Relaxed structures: P63/mmc Cd(0001) on Pna21 MgSiN2(010)

10 cells of Cd(0001) on 3 of MgSiN2(010), with [1-100] along [100]; the film is strained by +1.9% and +0.1% in the plane and −2.5% along its normal. The learned potential PET-MAD placed the film on the substrate, for up to three pairs of terminations. DFT then relaxed up to 6 Å on each side of the interface, with the rest of the substrate held and the rest of the film rigid, and the same atoms of each slab alone.

The interface (Cd50Mg36N72Si36), relaxed in r2SCAN+rVV10:
194
Lattice="0 5.2609 0 -14.9217 0 0 0 0 44.8" pbc="T T F"
N -12.028 2.103 6.677
N -7.054 2.103 6.677
N -2.08 2.103 6.677
Mg -10.006 2.171 6.834
Mg -5.032 2.171 6.834
Mg -0.058 2.171 6.834
N -14.2 0.272 7.073
N -9.226 0.272 7.073
N -4.252 0.272 7.073
Si -12.575 0.647 7.17
Si -7.601 0.647 7.17
Si -2.627 0.647 7.17
N -11.72 4.99 8.301
N -6.746 4.99 8.301
N -1.772 4.99 8.301
Mg -12.447 3.116 8.411
Mg -7.473 3.116 8.411
Mg -2.499 3.116 8.411
Si -9.989 4.886 8.473
Si -5.016 4.886 8.473
Si -0.042 4.886 8.473
N -14.544 3.203 8.654
N -9.571 3.203 8.654
N -4.597 3.203 8.654
N -14.539 0.575 9.893
N -9.565 0.575 9.893
N -4.591 0.575 9.893
Mg -12.431 0.452 10.136
Mg -7.457 0.452 10.136
Mg -2.483 0.452 10.136
Si -10.015 2.266 10.071
Si -5.042 2.266 10.071
Si -0.068 2.266 10.071
N -11.742 2.385 10.265
N -6.768 2.385 10.265
N -1.794 2.385 10.265
N -14.225 2.888 11.498
N -9.251 2.888 11.498
N -4.277 2.888 11.498
Si -12.499 3 11.693
Si -7.525 3 11.693
Si -2.551 3 11.693
Mg -9.95 4.82 11.676
Mg -4.976 4.82 11.676
Mg -0.003 4.82 11.676
N -12.052 4.688 11.886
N -7.078 4.688 11.886
N -2.104 4.688 11.886
N -12.052 2.057 13.106
N -7.078 2.057 13.106
N -2.104 2.057 13.106
Si -12.499 0.37 13.299
Si -7.525 0.37 13.299
Si -2.551 0.37 13.299
Mg -9.95 2.189 13.315
Mg -4.976 2.189 13.315
Mg -0.003 2.189 13.315
N -14.228 0.257 13.491
N -9.254 0.257 13.491
N -4.28 0.257 13.491
N -11.741 5.004 14.723
N -6.767 5.004 14.723
N -1.793 5.004 14.723
Mg -12.437 3.072 14.899
Mg -7.463 3.072 14.899
Mg -2.489 3.072 14.899
Si -10.012 4.891 14.916
Si -5.038 4.891 14.916
Si -0.065 4.891 14.916
N -14.539 3.204 15.109
N -9.565 3.204 15.109
N -4.591 3.204 15.109
N -14.539 0.573 16.329
N -9.565 0.573 16.329
N -4.591 0.573 16.329
Mg -12.437 0.441 16.538
Mg -7.463 0.441 16.538
Mg -2.489 0.441 16.538
Si -10.012 2.261 16.521
Si -5.038 2.261 16.521
Si -0.065 2.261 16.521
N -11.741 2.373 16.714
N -6.767 2.373 16.714
N -1.793 2.373 16.714
N -14.228 2.888 17.946
N -9.254 2.888 17.946
N -4.28 2.888 17.946
Si -12.499 3 18.139
Si -7.525 3 18.139
Si -2.551 3 18.139
Mg -9.95 4.82 18.122
Mg -4.976 4.82 18.122
Mg -0.003 4.82 18.122
N -12.052 4.688 18.331
N -7.078 4.688 18.331
N -2.104 4.688 18.331
N -12.052 2.057 19.551
N -7.078 2.057 19.551
N -2.104 2.057 19.551
Si -12.501 0.368 19.745
Si -7.522 0.369 19.742
Si -2.548 0.369 19.754
Mg -9.942 2.184 19.76
Mg -4.977 2.186 19.765
Mg -0.004 2.188 19.758
N -14.23 0.258 19.948
N -9.252 0.25 19.92
N -4.275 0.254 19.96
N -11.739 4.995 21.162
N -6.762 5.011 21.168
N -1.792 5.023 21.192
Mg -12.444 3.073 21.31
Mg -2.476 3.082 21.323
Si -10.009 4.885 21.341
Mg -7.449 3.081 21.351
Si -5.04 4.893 21.389
Si -0.06 4.903 21.386
N -14.549 3.205 21.549
N -9.551 3.204 21.555
N -4.593 3.196 21.564
N -9.544 0.576 22.72
N -14.508 0.58 22.8
N -4.622 0.566 22.831
Mg -12.413 0.453 23.001
Mg -7.468 0.475 22.978
Mg -2.525 0.483 23.021
Si -9.986 2.234 22.951
Si -5.036 2.262 22.994
Si -0.019 2.263 22.98
N -11.715 2.33 23.122
N -6.755 2.375 23.194
N -1.759 2.35 23.169
Si -12.509 3.218 24.317
Si -2.607 3.248 24.319
N -9.265 2.803 24.403
N -14.159 2.952 24.351
N -4.254 2.971 24.364
Si -7.571 3.085 24.54
Mg -9.798 4.821 24.511
N -11.883 4.701 24.695
N -7.269 4.741 24.726
N -2.011 4.735 24.71
Mg -5.174 4.834 24.693
Mg -14.895 4.857 24.666
Cd -9.843 2.311 26.7
Cd -2.345 5.231 26.902
Cd -11.472 5.117 26.951
Cd -8.123 5.098 26.988
Cd -6.733 2.39 27.098
Cd -3.81 2.511 27.223
Cd -0.839 2.502 27.354
Cd -12.749 2.455 27.494
Cd -14.342 5.107 27.686
Cd -5.182 5.106 27.703
Cd -9.803 4.086 29.459
Cd -8.335 1.492 30.003
Cd -6.901 4.136 29.962
Cd -2.341 1.478 30.075
Cd -14.242 1.552 30.148
Cd -5.343 1.563 30.118
Cd -0.859 4.139 30.132
Cd -12.683 4.151 30.122
Cd -11.216 1.474 30.155
Cd -3.806 4.119 30.158
Cd -12.769 2.392 32.743
Cd -9.784 2.392 32.743
Cd -6.8 2.392 32.743
Cd -3.816 2.392 32.743
Cd -0.831 2.392 32.743
Cd -14.261 5.022 32.743
Cd -11.276 5.022 32.743
Cd -8.292 5.022 32.743
Cd -5.308 5.022 32.743
Cd -2.323 5.022 32.743
Cd -14.264 1.53 35.403
Cd -11.279 1.53 35.403
Cd -8.295 1.53 35.403
Cd -5.311 1.53 35.403
Cd -2.326 1.53 35.403
Cd -12.771 4.16 35.403
Cd -9.787 4.16 35.403
Cd -6.803 4.16 35.403
Cd -3.819 4.16 35.403
Cd -0.834 4.16 35.403
Cd -12.775 2.391 38.165
Cd -9.79 2.391 38.165
Cd -6.806 2.391 38.165
Cd -3.822 2.391 38.165
Cd -0.837 2.391 38.165
Cd -14.267 5.022 38.165
Cd -11.283 5.022 38.165
Cd -8.298 5.022 38.165
Cd -5.314 5.022 38.165
Cd -2.329 5.022 38.165

The strained slab of P63/mmc Cd(0001) alone (Cd50), relaxed in r2SCAN+rVV10:
50
Lattice="0 5.2609 0 -14.9217 0 0 0 0 24" pbc="T T F"
Cd -12.75 2.372 6.583
Cd -9.765 2.372 6.583
Cd -6.781 2.372 6.583
Cd -3.797 2.372 6.583
Cd -0.812 2.372 6.583
Cd -14.242 5.003 6.583
Cd -11.258 5.003 6.583
Cd -8.273 5.003 6.583
Cd -5.289 5.003 6.583
Cd -2.304 5.003 6.583
Cd -14.232 1.512 9.344
Cd -11.248 1.512 9.344
Cd -8.264 1.512 9.344
Cd -5.279 1.512 9.344
Cd -2.295 1.512 9.344
Cd -12.74 4.142 9.344
Cd -9.756 4.142 9.344
Cd -6.772 4.142 9.344
Cd -3.787 4.142 9.344
Cd -0.803 4.142 9.344
Cd -12.74 2.372 11.995
Cd -9.755 2.372 11.995
Cd -6.771 2.372 11.995
Cd -3.787 2.372 11.995
Cd -0.802 2.372 11.995
Cd -14.232 5.003 11.995
Cd -11.248 5.003 11.995
Cd -8.263 5.003 11.995
Cd -5.279 5.003 11.995
Cd -2.295 5.003 11.995
Cd -14.235 1.511 14.655
Cd -11.251 1.511 14.655
Cd -8.266 1.511 14.655
Cd -5.282 1.511 14.655
Cd -2.297 1.511 14.655
Cd -12.743 4.141 14.655
Cd -9.758 4.141 14.655
Cd -6.774 4.141 14.655
Cd -3.79 4.141 14.655
Cd -0.805 4.141 14.655
Cd -12.746 2.372 17.417
Cd -9.761 2.372 17.417
Cd -6.777 2.372 17.417
Cd -3.793 2.372 17.417
Cd -0.808 2.372 17.417
Cd -14.238 5.002 17.417
Cd -11.254 5.002 17.417
Cd -8.269 5.002 17.417
Cd -5.285 5.002 17.417
Cd -2.301 5.002 17.417

The interface (Cd50Mg36N72Si36), relaxed in r2SCAN+rVV10:
194
Lattice="0 5.2609 0 -14.9217 0 0 0 0 44.8" pbc="T T F"
N -14.253 2.891 6.714
N -9.279 2.891 6.714
N -4.306 2.891 6.714
Mg -9.999 4.757 6.869
Mg -5.025 4.757 6.869
Mg -0.051 4.757 6.869
N -12.012 4.677 7.135
N -7.038 4.677 7.135
N -2.064 4.677 7.135
Si -12.716 3.144 7.193
Si -7.742 3.144 7.193
Si -2.768 3.144 7.193
N -12.038 2.048 8.317
N -7.064 2.048 8.317
N -2.09 2.048 8.317
Si -12.505 0.367 8.502
Si -7.532 0.367 8.502
Si -2.558 0.367 8.502
Mg -9.982 2.175 8.486
Mg -5.009 2.175 8.486
Mg -0.035 2.175 8.486
N -14.232 0.256 8.688
N -9.258 0.256 8.688
N -4.284 0.256 8.688
N -11.746 5.019 9.941
N -6.772 5.019 9.941
N -1.798 5.019 9.941
Mg -12.438 3.079 10.14
Mg -7.464 3.079 10.14
Mg -2.49 3.079 10.14
Si -10.015 4.893 10.121
Si -5.041 4.893 10.121
Si -0.067 4.893 10.121
N -14.549 3.203 10.315
N -9.575 3.203 10.315
N -4.601 3.203 10.315
N -14.541 0.576 11.534
N -9.567 0.576 11.534
N -4.593 0.576 11.534
Mg -12.437 0.441 11.748
Mg -7.463 0.441 11.748
Mg -2.489 0.441 11.748
Si -10.012 2.261 11.732
Si -5.038 2.261 11.732
Si -0.065 2.261 11.732
N -11.741 2.373 11.924
N -6.767 2.373 11.924
N -1.793 2.373 11.924
N -14.228 2.888 13.156
N -9.254 2.888 13.156
N -4.28 2.888 13.156
Si -12.499 3 13.349
Si -7.525 3 13.349
Si -2.551 3 13.349
Mg -9.95 4.82 13.332
Mg -4.976 4.82 13.332
Mg -0.003 4.82 13.332
N -12.052 4.688 13.541
N -7.078 4.688 13.541
N -2.104 4.688 13.541
N -12.052 2.057 14.761
N -7.078 2.057 14.761
N -2.104 2.057 14.761
Si -12.499 0.37 14.954
Si -7.525 0.37 14.954
Si -2.551 0.37 14.954
Mg -9.95 2.189 14.971
Mg -4.976 2.189 14.971
Mg -0.003 2.189 14.971
N -14.228 0.257 15.147
N -9.254 0.257 15.147
N -4.28 0.257 15.147
N -11.741 5.004 16.379
N -6.767 5.004 16.379
N -1.793 5.004 16.379
Mg -12.437 3.072 16.555
Mg -7.463 3.072 16.555
Mg -2.489 3.072 16.555
Si -10.012 4.891 16.572
Si -5.038 4.891 16.572
Si -0.065 4.891 16.572
N -14.539 3.204 16.764
N -9.565 3.204 16.764
N -4.591 3.204 16.764
N -14.539 0.573 17.984
N -9.565 0.573 17.984
N -4.591 0.573 17.984
Mg -12.437 0.441 18.194
Mg -7.463 0.441 18.194
Mg -2.489 0.441 18.194
Si -10.012 2.261 18.177
Si -5.038 2.261 18.177
Si -0.065 2.261 18.177
N -11.741 2.373 18.369
N -6.767 2.373 18.369
N -1.793 2.373 18.369
N -14.228 2.888 19.602
N -9.254 2.888 19.602
N -4.28 2.888 19.602
Si -12.498 3.001 19.792
Si -7.522 3 19.795
Si -2.555 2.998 19.803
Mg -9.957 4.814 19.767
Mg -4.971 4.822 19.788
Mg -0.012 4.814 19.77
N -12.056 4.688 19.978
N -7.072 4.686 19.987
N -2.11 4.688 20.003
N -12.048 2.054 21.198
N -7.082 2.055 21.206
N -2.12 2.059 21.224
Si -12.506 0.369 21.39
Si -7.526 0.365 21.4
Si -2.556 0.365 21.429
Mg -9.942 2.183 21.405
Mg -4.973 2.189 21.437
Mg -0.021 2.18 21.391
N -9.258 0.245 21.569
N -4.286 0.246 21.617
N -14.238 0.252 21.574
N -11.746 4.989 22.8
N -6.786 4.998 22.833
N -1.787 5.002 22.859
Mg -12.452 3.076 22.985
Mg -7.472 3.07 23.008
Si -10.026 4.909 23.004
Si -0.057 4.886 23.014
Mg -2.525 3.082 23.053
Si -5.061 4.895 23.051
N -14.498 3.21 23.188
N -9.547 3.235 23.232
N -4.591 3.219 23.259
N -14.431 0.562 24.379
N -9.598 0.604 24.374
N -4.595 0.581 24.437
Si -0.151 2.151 24.413
Si -10.175 2.194 24.454
Mg -7.572 0.468 24.627
Si -5.135 2.232 24.603
Mg -12.365 0.419 24.659
Mg -2.55 0.46 24.704
N -6.817 2.32 24.746
N -1.765 2.32 24.756
N -11.797 2.386 24.767
Cd -7.562 3.167 26.601
Cd -13.062 2.818 26.665
Cd -5.37 0.003 26.789
Cd -14.596 0.095 26.888
Cd -1.172 2.8 27.004
Cd -4.093 2.708 27.111
Cd -10.222 2.796 27.498
Cd -8.551 0.347 27.635
Cd -11.725 0.116 27.662
Cd -2.508 0.102 27.731
Cd -5.921 1.779 29.365
Cd -14.798 1.775 29.847
Cd -11.831 1.891 30.03
Cd -4.375 4.402 29.961
Cd -2.887 1.822 30.119
Cd -13.315 4.448 30.138
Cd -10.252 4.465 30.134
Cd -8.746 1.844 30.226
Cd -7.236 4.412 30.191
Cd -1.313 4.36 30.233
Cd -14.748 0.047 32.761
Cd -11.764 0.047 32.761
Cd -8.78 0.047 32.761
Cd -5.795 0.047 32.761
Cd -2.811 0.047 32.761
Cd -13.256 2.678 32.761
Cd -10.272 2.678 32.761
Cd -7.287 2.678 32.761
Cd -4.303 2.678 32.761
Cd -1.319 2.678 32.761
Cd -14.751 1.816 35.421
Cd -11.767 1.816 35.421
Cd -8.782 1.816 35.421
Cd -5.798 1.816 35.421
Cd -2.814 1.816 35.421
Cd -13.259 4.446 35.421
Cd -10.275 4.446 35.421
Cd -7.29 4.446 35.421
Cd -4.306 4.446 35.421
Cd -1.322 4.446 35.421
Cd -14.754 0.047 38.182
Cd -11.77 0.047 38.182
Cd -8.786 0.047 38.182
Cd -5.801 0.047 38.182
Cd -2.817 0.047 38.182
Cd -13.262 2.677 38.182
Cd -10.278 2.677 38.182
Cd -7.293 2.677 38.182
Cd -4.309 2.677 38.182
Cd -1.325 2.677 38.182
